Relaxed structures from a DFT study of an interstitial O2 molecule in amorphous InGaZnO4 of low density (5.53 g/cm³)

They can include metastable forms and reference structures, such as a clean host or a free molecule. Learned potentials proposed many of the starting structures, and made any amorphous part.

A periodic cell (Ga24In24O98Zn24, net moment 2 μB), relaxed in r2SCAN:
170
Lattice="13.1285 0 0 0 13.1285 0 0 0 13.1285" pbc="T T T"
O 7.686 0.208 0.137
Zn 6.167 3.611 0.139
O 1.549 12.062 0.094
Zn -0.001 10.739 0.313
O 11.156 11.585 0.341
O 1.426 7.552 0.354
In 5.6 9.968 0.536
O 0.452 4.281 0.602
O 3.111 5.217 0.577
In 10.003 6.578 0.724
O 6.033 8.02 0.731
Ga 6.021 0.467 0.78
O 3.472 9.761 0.811
Zn 9.817 10.056 0.765
Zn 1.286 0.862 0.853
O 10.744 8.51 1.1
O 5.253 11.944 1.103
Zn 9.385 2.967 1.229
O 5.911 5.239 1.178
Zn 0.381 6.138 1.184
O 7.981 10.616 1.164
O 12.598 0.938 1.313
O 10.649 4.545 1.323
In 3.214 11.736 1.477
Ga 2.121 8.736 1.55
Zn 3.955 1.984 1.814
Ga 4.232 5.133 2.031
O 0.537 9.797 1.973
O 2.689 0.514 2.201
O 8.743 6.56 2.336
O 5.802 1.284 2.412
In 6.673 6.97 2.441
Zn 12.119 8.602 2.36
Zn 11.748 1.967 2.647
O 9.838 2.17 2.905
O 3.861 3.552 2.889
O 12.693 6.611 2.882
Zn 11.527 4.872 3.165
O 4.624 6.529 3.179
In 7.756 10.79 3.229
O 2.327 8.247 3.28
O 11.878 11.759 3.325
O 12.703 3.374 3.435
O 7.193 8.83 3.485
O 3.112 11.129 3.493
O 5.953 11.633 3.871
O 11.739 12.818 3.883
Zn 2.16 0.07 4.049
Ga 6.011 0.374 3.981
Zn 1.421 10.181 4.013
O 11.075 8.273 4.135
In 9.318 6.95 4.274
Ga 3.638 7.585 4.323
O 7.76 0.463 4.515
Ga 8.955 1.894 4.475
O 7.173 6.376 4.487
Ga 12.699 7.382 4.611
O 9.291 11.044 4.553
Ga 4.484 10.799 4.667
O 1.833 1.811 4.765
O 10.581 5.393 4.798
O 4.533 0.955 4.932
In 3.612 2.996 4.928
Ga 0.612 3.159 4.92
O 4.691 8.981 4.982
O 1.178 11.909 5.047
O 0.522 8.87 5.083
O 8.05 3.262 5.332
O 1.984 4.361 5.337
Ga 6.961 4.802 5.296
Zn 10.257 9.592 5.319
In 6.715 8.559 5.504
O 5.257 4.234 5.635
Zn 9.001 12.53 5.74
O 10.024 1.079 5.754
O 13.07 6.262 6.014
O 3.161 6.864 6.005
O 8.802 8.185 5.956
O 12.511 3.269 6.285
O 4.355 11.564 6.331
Ga 1.691 5.785 6.412
O 6.982 10.447 6.61
Ga 4.2 0.411 6.698
In 11.407 5.034 6.729
Zn 0.305 9.488 6.814
O 11.405 9.915 6.816
Ga 1.184 12.357 6.82
O 7.684 5.182 6.992
In 11.534 1.638 7.051
O 3.933 2.413 7.169
O 12.6 12.968 7.181
Ga 8.292 3.448 7.259
Ga 5.214 3.713 7.414
O 6.276 7.714 7.396
O 2.555 0.218 7.519
O 10.053 3.432 7.649
Ga 5.705 11.384 7.678
Zn 11.307 11.697 7.74
O 9.3 11.952 7.685
O 10.521 6.706 7.805
In 8.298 6.995 7.77
In 4.379 7.053 7.757
O 1.304 10.784 7.809
O 5.612 0.116 7.889
Ga 8.317 10.337 7.883
O 6.732 2.861 8.038
O 1.671 5.739 8.29
O 4.648 5.101 8.479
In 11.132 8.666 8.494
O 0.124 8.507 8.597
Zn 2.696 1.832 8.659
O 0.953 2.529 8.8
O 3.037 8.259 8.756
O 8.998 8.874 8.76
Zn 2.917 10.268 8.794
O 11.953 4.838 8.94
O 11.315 1.275 9.106
Zn 5.99 1.545 9.236
Ga 1.467 7.386 9.154
O 4.727 10.754 9.178
O 7.212 11.038 9.188
O 11.591 10.656 9.396
Zn 8.377 12.646 9.398
In 0.738 4.358 9.711
Ga 10.661 5.997 9.67
O 8.742 6.137 9.695
In 10.704 3.119 9.759
Zn 0.334 10.233 9.777
O 4.29 2.397 10.146
Zn 6.021 9.576 10.07
In 0.013 1.204 10.19
O 8.687 2.81 10.243
O 6.921 0.412 10.466
In 4.306 4.608 10.476
O 11.032 7.655 10.483
O 2.002 10.684 10.52
Zn 5.432 12.172 10.605
O 1.987 0.723 10.693
O 6.712 7.989 10.703
O 0.871 6.896 10.839
In 8.776 8.06 10.923
O 12.593 3.089 11.075
O 9.386 12.588 11.09
O 2.291 4.365 11.154
O 10.431 4.761 11.183
In 8.285 4.657 11.277
O 4.154 6.581 11.25
In 11.04 11.163 11.305
O 6.17 4.683 11.496
Ga 2.253 12.179 11.463
O 12.375 12.908 11.541
Ga 3.667 1.504 11.695
Ga 12.555 7.763 11.745
In 8.53 1.444 11.802
O 12.653 9.622 11.845
O 6.157 10.69 11.776
O 4.024 12.789 11.775
O 9.346 9.879 11.852
Zn 2.53 6.704 12.171
In 6.003 6.712 12.263
In 7.992 11.501 12.292
O 8.422 6.544 12.435
In 11.789 4.12 12.707
O 10.402 1.803 12.897
O 11.974 6.431 12.905
O 8.057 3.248 13.01
Ga 2.046 3.922 12.964
Ga 11.497 0.326 13.103
O 5.119 1.926 13.058
O 2.509 2.143 13.089

A periodic cell (Ga24In24O98Zn24, net moment 2 μB), relaxed in HSE06:
170
Lattice="13.1285 0 0 0 13.1285 0 0 0 13.1285" pbc="T T T"
O 7.65 0.197 0.108
Zn 6.178 3.617 0.143
O 1.572 12.06 0.079
Zn 0.016 10.735 0.297
O 11.175 11.574 0.327
O 1.472 7.529 0.379
In 5.556 9.958 0.502
O 0.46 4.306 0.585
O 3.14 5.179 0.579
In 9.993 6.589 0.736
O 6.041 8.03 0.727
Ga 6.004 0.452 0.779
Zn 1.287 0.858 0.835
O 3.459 9.771 0.811
Zn 9.847 10.058 0.759
O 10.739 8.498 1.118
O 5.235 11.926 1.087
Zn 9.408 2.964 1.212
O 5.923 5.241 1.199
Zn 0.395 6.15 1.195
O 8.025 10.631 1.18
O 12.598 0.928 1.313
O 10.661 4.562 1.299
In 3.21 11.738 1.489
Ga 2.125 8.737 1.559
Zn 3.97 1.977 1.846
Ga 4.245 5.125 2.039
O 0.538 9.784 1.957
O 2.683 0.513 2.19
O 8.739 6.58 2.342
O 5.805 1.253 2.414
In 6.67 6.974 2.443
Zn 12.119 8.592 2.368
Zn 11.757 1.977 2.636
O 9.848 2.199 2.916
O 3.882 3.551 2.912
O 12.701 6.613 2.892
Zn 11.539 4.87 3.167
O 4.615 6.539 3.171
In 7.751 10.762 3.224
O 2.351 8.287 3.293
O 11.848 11.696 3.317
O 12.714 3.373 3.442
O 7.162 8.824 3.496
O 3.123 11.144 3.497
O 5.974 11.636 3.874
O 11.683 12.737 3.865
Zn 2.137 0.076 4.041
Ga 6.028 0.376 3.994
Zn 1.429 10.169 4.02
O 11.061 8.252 4.143
In 9.31 6.924 4.282
Ga 3.647 7.593 4.327
O 7.767 0.49 4.53
Ga 8.968 1.908 4.481
O 7.172 6.355 4.473
Ga 12.679 7.374 4.623
O 9.26 11.028 4.562
Ga 4.5 10.803 4.66
O 1.845 1.82 4.757
O 10.589 5.392 4.803
In 3.618 2.996 4.941
Ga 0.617 3.158 4.927
O 4.566 0.977 4.95
O 4.694 8.987 4.992
O 1.165 11.905 5.034
O 0.507 8.858 5.082
O 8.056 3.273 5.338
Ga 6.954 4.799 5.303
Zn 10.237 9.573 5.319
O 1.989 4.348 5.36
In 6.712 8.554 5.513
O 5.256 4.228 5.651
Zn 9 12.538 5.731
O 10.033 1.086 5.757
O 8.786 8.158 5.948
O 13.067 6.242 6.007
O 3.161 6.858 6.002
O 12.505 3.256 6.283
O 4.37 11.575 6.317
Ga 1.689 5.784 6.41
O 6.968 10.424 6.635
Ga 4.203 0.41 6.696
In 11.408 5.024 6.731
Zn 0.286 9.489 6.81
O 11.385 9.901 6.821
Ga 1.17 12.349 6.807
O 7.688 5.19 6.988
In 11.539 1.63 7.05
O 3.938 2.413 7.186
O 12.584 12.957 7.16
Ga 8.293 3.462 7.257
Ga 5.209 3.718 7.428
O 6.267 7.686 7.382
O 2.541 0.225 7.475
O 10.05 3.443 7.656
In 4.374 7.044 7.746
Ga 5.693 11.379 7.679
Zn 11.297 11.685 7.74
O 9.289 11.948 7.684
O 10.52 6.703 7.803
In 8.295 6.994 7.77
O 1.304 10.78 7.794
O 5.588 0.107 7.911
Ga 8.309 10.343 7.896
O 6.735 2.878 8.04
O 1.651 5.744 8.285
O 4.637 5.106 8.488
In 11.123 8.665 8.493
Zn 2.676 1.815 8.642
O 0.112 8.507 8.593
O 3.033 8.238 8.743
O 8.993 8.871 8.75
O 0.954 2.537 8.827
Zn 2.914 10.248 8.799
O 11.955 4.843 8.941
O 11.345 1.306 9.101
Ga 1.456 7.388 9.144
Zn 5.984 1.561 9.232
O 4.73 10.735 9.169
O 7.21 11.043 9.198
O 11.58 10.653 9.4
Zn 8.375 12.645 9.407
In 0.739 4.36 9.703
Ga 10.651 6 9.654
O 8.737 6.144 9.693
In 10.71 3.129 9.756
Zn 0.328 10.234 9.768
Zn 6.033 9.582 10.079
In 0.012 1.229 10.222
O 4.299 2.429 10.176
O 8.714 2.813 10.269
O 6.931 0.436 10.45
In 4.315 4.624 10.488
O 11.026 7.655 10.468
O 1.996 10.693 10.509
Zn 5.459 12.179 10.592
O 1.98 0.714 10.67
O 6.729 8.001 10.727
O 0.874 6.932 10.837
In 8.783 8.056 10.925
O 12.584 3.114 11.085
O 2.286 4.415 11.149
O 9.373 12.568 11.101
O 10.432 4.774 11.167
In 8.294 4.655 11.283
O 4.177 6.582 11.268
In 11.035 11.17 11.3
Ga 2.269 12.185 11.447
O 6.184 4.702 11.503
O 12.359 12.923 11.538
Ga 3.673 1.514 11.698
Ga 12.542 7.773 11.719
O 4.033 12.805 11.739
In 8.526 1.434 11.806
O 12.647 9.623 11.833
O 9.351 9.872 11.849
O 6.167 10.697 11.783
Zn 2.533 6.694 12.157
In 6.019 6.72 12.265
In 8.001 11.484 12.317
O 8.446 6.543 12.43
In 11.813 4.212 12.681
O 10.361 1.746 12.922
O 11.974 6.46 12.899
O 2.479 2.144 13.046
O 8.059 3.244 13.002
Ga 2.05 3.925 12.952
Ga 11.492 0.314 13.111
O 5.097 1.929 13.092

A periodic cell (Ga24In24O98Zn24, charge -1, net moment 1 μB), relaxed in r2SCAN:
170
Lattice="13.1285 0 0 0 13.1285 0 0 0 13.1285" pbc="T T T"
O 7.593 0.182 0.116
O 2.592 2.167 0.078
Zn 6.158 3.61 0.146
O 1.528 12.047 0.131
O 1.312 7.592 0.303
Zn 13.109 10.709 0.326
O 11.191 11.599 0.324
In 5.427 9.935 0.461
O 0.463 4.285 0.615
O 3.079 5.276 0.63
Ga 5.919 0.429 0.742
In 10.012 6.56 0.704
O 6.041 8.046 0.716
Zn 1.267 0.861 0.832
O 3.352 9.693 0.786
Zn 9.854 10.084 0.825
O 10.784 8.51 0.995
O 12.581 1.197 1.075
O 5.144 11.9 1.087
Zn 9.411 2.884 1.199
O 5.904 5.258 1.159
Zn 0.394 6.127 1.219
O 8.069 10.677 1.228
O 10.607 4.517 1.316
Ga 2.053 8.667 1.635
In 3.12 11.674 1.573
Zn 3.86 1.97 1.871
O 0.489 9.747 1.999
Ga 4.237 5.175 2.06
O 2.588 0.471 2.272
O 8.779 6.67 2.328
O 5.684 1.23 2.382
In 6.696 7.009 2.441
Zn 12.056 8.563 2.35
Zn 11.784 1.709 2.778
O 9.853 2.093 2.882
O 3.865 3.576 2.902
O 12.614 6.561 2.873
O 2.204 7.679 3.142
Zn 11.488 4.779 3.158
O 4.711 6.522 3.234
In 7.665 10.845 3.257
O 12.659 3.288 3.448
O 2.977 10.722 3.401
O 12.483 11.96 3.398
O 7.113 8.874 3.479
O 12.783 0.103 3.635
O 5.799 11.625 3.864
Zn 1.765 0.254 4.035
Ga 5.95 0.36 3.977
Zn 1.039 10.518 3.971
O 11.122 8.278 4.15
In 9.368 6.943 4.288
Ga 3.582 7.555 4.3
O 7.739 0.397 4.43
Ga 8.93 1.846 4.428
O 7.237 6.372 4.468
Ga 12.821 7.425 4.545
O 9.257 11.015 4.544
Ga 4.303 10.767 4.671
O 10.542 5.322 4.8
O 1.839 1.911 4.895
Ga 0.595 3.241 4.919
O 4.593 1.059 4.991
In 3.624 3.059 4.956
O 0.608 8.946 5.025
O 4.617 8.952 4.996
O 1.569 11.94 5.231
O 8.022 3.214 5.305
O 1.974 4.449 5.286
Ga 6.989 4.803 5.273
Zn 10.274 9.604 5.307
In 6.682 8.561 5.483
O 5.27 4.304 5.647
O 10.021 1.059 5.717
Zn 9.032 12.506 5.713
O 8.799 8.199 5.942
O 13.07 6.33 6.002
O 3.146 6.883 6.029
O 12.529 3.309 6.321
O 4.33 11.582 6.323
Ga 1.677 5.815 6.426
O 6.971 10.443 6.589
Ga 4.19 0.43 6.698
In 11.409 5.059 6.725
Zn 0.359 9.492 6.796
O 11.447 9.906 6.797
In 11.534 1.646 7.012
O 7.732 5.175 6.961
Ga 1.255 12.401 6.95
O 12.624 12.972 7.141
O 3.938 2.483 7.176
Ga 8.303 3.429 7.23
Ga 5.235 3.764 7.42
O 6.287 7.707 7.377
O 10.058 3.408 7.632
Ga 5.696 11.388 7.645
O 2.624 0.246 7.677
In 4.38 7.078 7.744
Zn 11.34 11.689 7.727
O 9.319 11.931 7.668
O 10.529 6.707 7.805
In 8.314 6.995 7.754
Ga 8.32 10.323 7.85
O 5.632 0.12 7.856
O 1.29 10.79 7.879
O 6.738 2.882 8.029
O 1.664 5.73 8.299
O 4.669 5.14 8.501
In 11.153 8.661 8.488
O 0.146 8.502 8.581
Zn 2.749 1.939 8.683
O 9.011 8.871 8.744
O 0.986 2.557 8.845
O 3.044 8.257 8.79
Zn 2.921 10.266 8.84
O 11.944 4.833 8.947
O 11.341 1.285 9.071
Zn 5.986 1.55 9.202
Ga 1.47 7.377 9.163
O 4.739 10.75 9.159
O 7.219 11.019 9.162
O 11.588 10.643 9.387
Zn 8.386 12.606 9.401
Ga 10.666 5.991 9.693
O 8.747 6.133 9.69
In 10.689 3.103 9.761
In 0.722 4.384 9.765
Zn 0.334 10.224 9.812
Zn 6.048 9.574 10.049
O 4.281 2.404 10.133
In 0.024 1.215 10.188
O 8.667 2.8 10.228
O 6.914 0.409 10.42
In 4.298 4.625 10.489
O 11.045 7.651 10.491
O 2.007 10.707 10.551
Zn 5.439 12.172 10.58
O 6.715 7.982 10.696
O 0.862 6.842 10.829
O 1.952 0.774 10.865
In 8.784 8.049 10.921
O 12.576 3.082 11.083
O 9.349 12.547 11.105
O 2.307 4.319 11.191
O 10.426 4.738 11.191
In 8.285 4.638 11.279
O 4.14 6.587 11.299
In 11.017 11.133 11.299
O 6.167 4.683 11.486
Ga 2.258 12.19 11.512
O 12.349 12.88 11.465
Ga 3.674 1.522 11.711
In 8.445 1.421 11.782
Ga 12.588 7.741 11.802
O 12.666 9.609 11.828
O 6.14 10.68 11.768
O 4.041 12.798 11.75
O 9.335 9.857 11.87
Zn 2.524 6.739 12.224
In 6.018 6.703 12.273
O 8.411 6.529 12.432
In 7.98 11.458 12.351
In 11.792 4.069 12.743
O 10.318 1.76 12.814
O 11.962 6.379 12.899
Ga 11.488 0.343 13.021
O 5.157 1.924 12.979
O 8.042 3.235 13.013
Ga 2.071 3.932 13.015

A periodic cell (Ga24In24O98Zn24, charge -1, net moment 1 μB), relaxed in HSE06:
170
Lattice="13.1285 0 0 0 13.1285 0 0 0 13.1285" pbc="T T T"
O 2.569 2.177 0.046
O 7.556 0.167 0.078
Zn 6.172 3.608 0.141
O 1.549 12.044 0.12
O 1.338 7.586 0.313
Zn -0.001 10.706 0.316
O 11.216 11.588 0.311
In 5.379 9.921 0.42
O 0.468 4.314 0.597
O 3.088 5.258 0.638
Ga 5.907 0.41 0.744
In 9.998 6.574 0.718
O 6.042 8.058 0.716
Zn 1.268 0.861 0.819
O 3.337 9.707 0.782
Zn 9.896 10.101 0.824
O 10.766 8.499 1.037
O 12.581 1.176 1.076
O 5.13 11.879 1.071
Zn 9.438 2.882 1.182
O 5.91 5.263 1.158
Zn 0.418 6.142 1.236
O 8.124 10.709 1.246
O 10.619 4.535 1.29
Ga 2.056 8.67 1.633
In 3.12 11.681 1.577
Zn 3.875 1.965 1.867
O 0.496 9.747 2
Ga 4.249 5.164 2.059
O 2.588 0.471 2.259
O 8.766 6.663 2.336
O 5.691 1.198 2.386
In 6.691 7.011 2.443
Zn 12.065 8.556 2.361
Zn 11.788 1.718 2.773
O 9.858 2.124 2.896
O 3.887 3.567 2.909
O 12.626 6.569 2.885
O 2.234 7.711 3.146
Zn 11.496 4.779 3.156
O 4.715 6.514 3.229
In 7.676 10.81 3.249
O 2.998 10.746 3.404
O 12.437 11.978 3.424
O 12.668 3.294 3.455
O 7.113 8.858 3.493
O 12.763 0.096 3.63
O 5.836 11.622 3.865
Zn 1.744 0.255 4.024
Ga 5.97 0.359 3.986
Zn 1.064 10.484 3.982
O 11.102 8.26 4.157
In 9.354 6.925 4.291
Ga 3.6 7.55 4.3
Ga 8.943 1.866 4.44
O 7.744 0.434 4.459
O 7.234 6.356 4.461
Ga 12.782 7.41 4.569
O 9.233 11.008 4.558
Ga 4.336 10.763 4.657
O 10.557 5.337 4.804
O 1.848 1.916 4.875
Ga 0.6 3.237 4.926
O 4.612 1.06 4.998
In 3.629 3.049 4.955
O 0.58 8.926 5.03
O 4.632 8.949 4.987
O 1.535 11.936 5.218
O 8.035 3.234 5.314
O 1.981 4.431 5.307
Ga 6.981 4.803 5.282
Zn 10.259 9.591 5.306
In 6.686 8.553 5.493
O 10.028 1.072 5.728
O 5.269 4.291 5.653
Zn 9.028 12.52 5.705
O 8.787 8.175 5.939
O 13.069 6.306 6.003
O 3.151 6.875 6.025
O 12.523 3.297 6.319
O 4.341 11.582 6.303
Ga 1.679 5.81 6.422
O 6.956 10.418 6.613
Ga 4.189 0.421 6.69
In 11.408 5.048 6.728
Zn 0.339 9.492 6.798
O 11.428 9.893 6.805
Ga 1.241 12.39 6.939
In 11.541 1.639 7.016
O 7.724 5.185 6.965
O 12.613 12.964 7.142
O 3.944 2.478 7.179
Ga 8.302 3.446 7.231
Ga 5.229 3.764 7.425
O 6.276 7.684 7.369
O 2.61 0.249 7.639
O 10.053 3.425 7.64
Ga 5.681 11.379 7.643
In 4.376 7.066 7.737
Zn 11.329 11.677 7.728
O 9.308 11.926 7.667
O 10.527 6.704 7.803
In 8.31 6.995 7.756
O 5.608 0.107 7.869
Ga 8.311 10.328 7.862
O 1.291 10.785 7.87
O 6.739 2.895 8.027
O 1.647 5.732 8.294
O 4.653 5.138 8.505
In 11.142 8.66 8.489
O 0.133 8.5 8.579
Zn 2.744 1.926 8.669
O 9.004 8.868 8.736
O 3.04 8.235 8.778
Zn 2.918 10.245 8.847
O 0.993 2.557 8.873
O 11.948 4.84 8.949
O 11.367 1.321 9.069
Zn 5.98 1.558 9.19
Ga 1.458 7.376 9.152
O 4.741 10.732 9.151
O 7.214 11.021 9.171
O 11.577 10.637 9.393
Zn 8.382 12.603 9.407
Ga 10.657 5.997 9.675
O 8.742 6.142 9.689
In 10.693 3.117 9.755
In 0.725 4.382 9.751
Zn 0.327 10.226 9.801
Zn 6.061 9.577 10.056
In 0.02 1.24 10.219
O 4.277 2.424 10.151
O 8.691 2.803 10.251
O 6.921 0.429 10.403
In 4.307 4.638 10.496
O 11.038 7.651 10.476
O 2 10.711 10.545
Zn 5.462 12.175 10.572
O 6.728 7.99 10.725
O 0.862 6.872 10.826
O 1.944 0.765 10.857
In 8.789 8.044 10.926
O 12.569 3.11 11.093
O 9.335 12.522 11.113
O 2.303 4.368 11.184
O 10.425 4.753 11.174
In 8.292 4.635 11.283
O 4.163 6.584 11.318
In 11.011 11.138 11.295
O 6.178 4.694 11.486
Ga 2.27 12.19 11.501
O 12.328 12.894 11.457
Ga 3.669 1.525 11.71
O 4.046 12.808 11.72
In 8.444 1.41 11.782
Ga 12.576 7.75 11.776
O 12.658 9.608 11.824
O 6.147 10.682 11.775
O 9.342 9.849 11.871
Zn 2.522 6.729 12.209
In 6.032 6.704 12.282
O 8.428 6.526 12.429
In 7.987 11.437 12.372
In 11.813 4.172 12.713
O 10.276 1.698 12.841
O 11.953 6.414 12.896
Ga 11.486 0.333 13.026
O 5.126 1.923 13.021
O 8.046 3.229 13.001
Ga 2.071 3.941 13.003

A periodic cell (Ga24In24O98Zn24, charge -2), relaxed in r2SCAN:
170
Lattice="13.1285 0 0 0 13.1285 0 0 0 13.1285" pbc="T T T"
Zn 6.11 3.62 0.046
O 7.409 0.199 0.066
O 2.599 2.077 0.128
O 1.532 12.041 0.078
In 5.233 9.965 0.349
O 11.259 11.584 0.335
O 1.244 7.532 0.368
Zn 0.008 10.709 0.359
Ga 5.658 0.463 0.49
O 0.403 4.154 0.497
O 2.961 5.229 0.674
In 10.025 6.513 0.672
O 6.032 8.142 0.678
Zn 1.179 0.828 0.77
O 3.225 9.696 0.826
Zn 9.92 10.033 0.873
O 5.858 5.286 1.047
O 10.851 8.459 0.967
O 4.936 11.922 0.966
O 12.507 1.071 1.205
Zn 9.344 2.917 1.223
Zn 0.319 5.975 1.184
O 10.594 4.488 1.281
O 8.292 10.852 1.33
Ga 1.982 8.619 1.675
In 2.986 11.677 1.681
Ga 4.242 5.169 2.012
Zn 3.495 1.918 2.064
O 0.497 9.794 2.084
O 5.329 1.207 2.152
O 8.759 6.703 2.284
O 2.257 0.389 2.402
In 6.704 7.199 2.433
Zn 12.091 8.552 2.356
O 12.619 6.551 2.848
Zn 11.721 1.762 2.87
O 9.8 2.191 2.921
O 3.832 3.605 2.906
Zn 11.427 4.777 3.129
O 4.738 6.537 3.168
O 2.232 7.696 3.2
O 12.703 3.381 3.341
In 7.805 11.085 3.338
O 7.3 9.032 3.493
O 3.011 10.714 3.509
Ga 5.823 0.337 3.689
O 5.769 11.596 3.683
O 7.661 0.31 3.833
Zn 1.194 0.282 4.14
O 11.153 8.305 4.143
O 12.248 0.388 4.177
In 9.378 7.017 4.236
Zn 1.248 10.321 4.189
Ga 8.634 1.813 4.26
Ga 3.634 7.517 4.316
O 7.212 6.53 4.443
Ga 12.794 7.342 4.545
Ga 4.44 10.711 4.644
O 9.417 11.1 4.641
O 1.84 1.943 4.763
Ga 0.597 3.276 4.845
O 10.555 5.399 4.765
O 4.703 1.121 4.9
In 3.631 3.088 4.956
O 7.773 3.286 4.999
O 4.726 8.899 4.964
O 0.616 8.801 5.089
Ga 6.915 4.937 5.202
O 1.976 4.46 5.297
O 1.184 11.915 5.282
Zn 10.397 9.627 5.376
O 11.652 0.105 5.513
In 6.804 8.602 5.475
O 5.2 4.487 5.65
Zn 9.611 12.604 5.744
O 9.272 1.395 5.995
O 13.079 6.298 6.032
O 8.907 8.213 5.955
O 3.157 6.897 6.053
O 12.482 3.324 6.204
O 4.486 11.597 6.24
Ga 1.694 5.805 6.462
Ga 4.352 0.434 6.586
O 7.087 10.45 6.591
In 11.407 5.078 6.708
In 11.292 1.766 6.797
O 7.852 5.135 6.804
Ga 8.34 3.271 6.891
Zn 0.454 9.362 6.879
O 11.587 9.91 6.875
O 4.013 2.505 7.062
Ga 1.482 12.188 7.075
O 6.37 7.678 7.343
Ga 5.299 3.793 7.37
O 10.043 3.51 7.54
O 1.838 10.458 7.55
O 2.804 0.223 7.559
Ga 5.806 11.403 7.614
In 8.384 6.936 7.718
In 4.467 7.054 7.714
O 9.55 11.913 7.723
O 5.761 0.132 7.777
O 10.595 6.709 7.826
Ga 8.464 10.353 7.835
O 6.81 2.878 7.876
Zn 11.561 11.687 7.894
O 0.045 12.665 8.146
O 1.67 5.662 8.331
Zn 2.794 1.935 8.522
O 4.733 5.132 8.495
In 11.216 8.631 8.535
O 1.018 2.486 8.704
O 0.242 8.478 8.702
O 9.062 8.85 8.737
O 11.216 1.242 8.805
O 11.972 4.788 8.936
O 3.174 8.098 8.935
Zn 3.082 10.095 8.918
Zn 6.083 1.582 9.109
O 4.869 10.746 9.133
O 7.356 11.049 9.146
Ga 1.548 7.287 9.24
Zn 8.518 12.635 9.413
O 11.638 10.514 9.512
In 10.688 3.038 9.671
Ga 10.716 5.95 9.709
O 8.791 6.119 9.671
In 0.014 0.948 9.813
In 0.719 4.213 9.752
O 4.283 2.406 9.955
Zn 6.205 9.61 10.032
Zn 0.36 10.075 10.039
O 8.69 2.754 10.227
O 6.98 0.432 10.336
In 4.31 4.603 10.461
O 11.088 7.602 10.527
O 2.06 10.726 10.496
Zn 5.53 12.208 10.517
O 6.743 7.978 10.699
O 1.913 0.787 10.85
O 12.519 2.885 10.948
O 0.926 6.798 10.911
In 8.821 8.033 10.905
O 2.336 4.151 11.17
In 8.304 4.615 11.225
O 10.44 4.676 11.165
O 9.351 12.553 11.204
O 6.205 4.699 11.396
O 4.133 6.51 11.399
In 11.004 11.116 11.351
O 12.287 12.902 11.398
Ga 3.622 1.559 11.548
Ga 2.296 12.214 11.474
O 4.084 12.84 11.629
In 8.402 1.42 11.804
O 6.167 10.704 11.762
Ga 12.628 7.673 11.876
O 12.735 9.544 11.903
O 9.328 9.835 11.912
Zn 2.507 6.686 12.305
In 6.05 6.693 12.281
O 8.421 6.506 12.409
In 7.99 11.454 12.461
O 5.172 1.997 12.641
In 11.722 3.839 12.677
O 10.338 1.808 12.83
O 11.956 6.291 12.891
Ga 11.496 0.351 12.99
O 8.015 3.238 13.004
Ga 2.062 3.837 13
